Relaxed structures: GaAs/In0.25Al0.3125Ga0.4375P on GaAs(001)

Each layer is strained to the substrate's lattice, and an alloy is one quasirandom cell.

A superlattice of the two layers (Al6As24Ga35In7P24), relaxed in r2SCAN:
96
Lattice="7.9917 0 0 0 7.9917 0 0 0 33.3267" pbc="T T T"
Ga 4.019 4.013 0.743
Ga 7.97 4.013 0.742
Ga 4.016 7.971 0.702
Ga 7.97 7.971 0.693
As 1.998 3.997 2.122
As 1.996 7.99 2.092
As 5.995 7.967 2.137
As 5.995 4.019 2.168
Ga 1.998 1.993 3.521
Ga 5.995 1.992 3.53
Ga 1.998 5.998 3.523
Ga 5.995 5.999 3.575
As 0.003 1.996 4.939
As 3.994 1.995 4.939
As 0.013 5.997 4.955
As 3.984 5.997 4.954
Ga 0.005 0.003 6.355
Ga 3.993 0.003 6.355
Ga 0.005 3.994 6.356
Ga 3.993 3.994 6.356
As 1.998 0.003 7.763
As 5.995 0.001 7.756
As 1.998 3.995 7.772
As 5.995 3.997 7.766
Ga 1.998 1.993 9.172
Ga 5.996 1.993 9.17
Ga 1.998 6.001 9.174
Ga 5.995 6.001 9.173
As 0.003 1.987 10.579
As 3.995 1.989 10.575
As 0.001 6.008 10.586
As 3.996 6.007 10.582
Ga 0.004 0.006 12.018
Ga 3.994 0.007 12.008
Ga 0.004 3.994 11.965
Ga 3.993 3.994 11.963
As 2.004 0.006 13.44
As 5.989 0.015 13.424
As 2 3.996 13.368
As 5.993 3.986 13.351
Ga 2.001 2.034 14.821
Ga 5.992 2.035 14.817
Ga 2.002 5.964 14.811
Ga 5.991 5.964 14.765
As 3.999 2.09 16.233
As 7.99 2.088 16.22
As 4.02 5.908 16.188
As 7.968 5.906 16.172
Ga 4.02 4.021 17.724
Al 7.973 4.021 17.695
In 4.024 7.973 17.738
In 7.965 7.97 17.725
P 1.982 4.096 18.986
P 6.016 4 19.083
P 1.995 7.884 19.199
P 5.998 0.002 19.295
In 1.971 2.051 20.485
Ga 6.011 2.051 20.508
Ga 1.981 5.933 20.491
Ga 6.01 5.944 20.504
P 4.084 2.105 21.849
P 3.993 5.881 21.776
P 7.896 2.004 21.941
P 0.001 5.973 21.861
Ga 4.011 4.01 23.205
Ga 7.977 4.007 23.209
In 4.007 7.971 23.213
Al 7.974 7.971 23.227
P 1.998 3.993 24.505
P 5.994 4.003 24.524
P 1.899 0 24.638
P 6.087 7.98 24.658
Al 1.98 2.046 25.884
Al 6.011 2.044 25.89
Al 1.978 5.944 25.875
Ga 6.007 5.94 25.877
P 4.005 5.899 27.149
P 0 2.116 27.212
P 3.995 2.097 27.172
P 7.979 5.876 27.187
Ga 4.013 4.015 28.584
Al 7.975 4.013 28.625
In 4.019 7.978 28.589
In 7.97 7.976 28.597
P 2.007 4.091 29.892
P 5.984 3.997 29.976
P 5.992 0.005 30.148
P 2.001 7.892 30.066
In 2.003 2.04 31.377
Ga 5.988 2.038 31.384
Ga 2.004 5.949 31.37
Ga 5.988 5.958 31.373
P 3.998 5.968 32.703
P 7.99 5.964 32.694
P 4.093 2.018 32.789
P 7.894 2.021 32.78
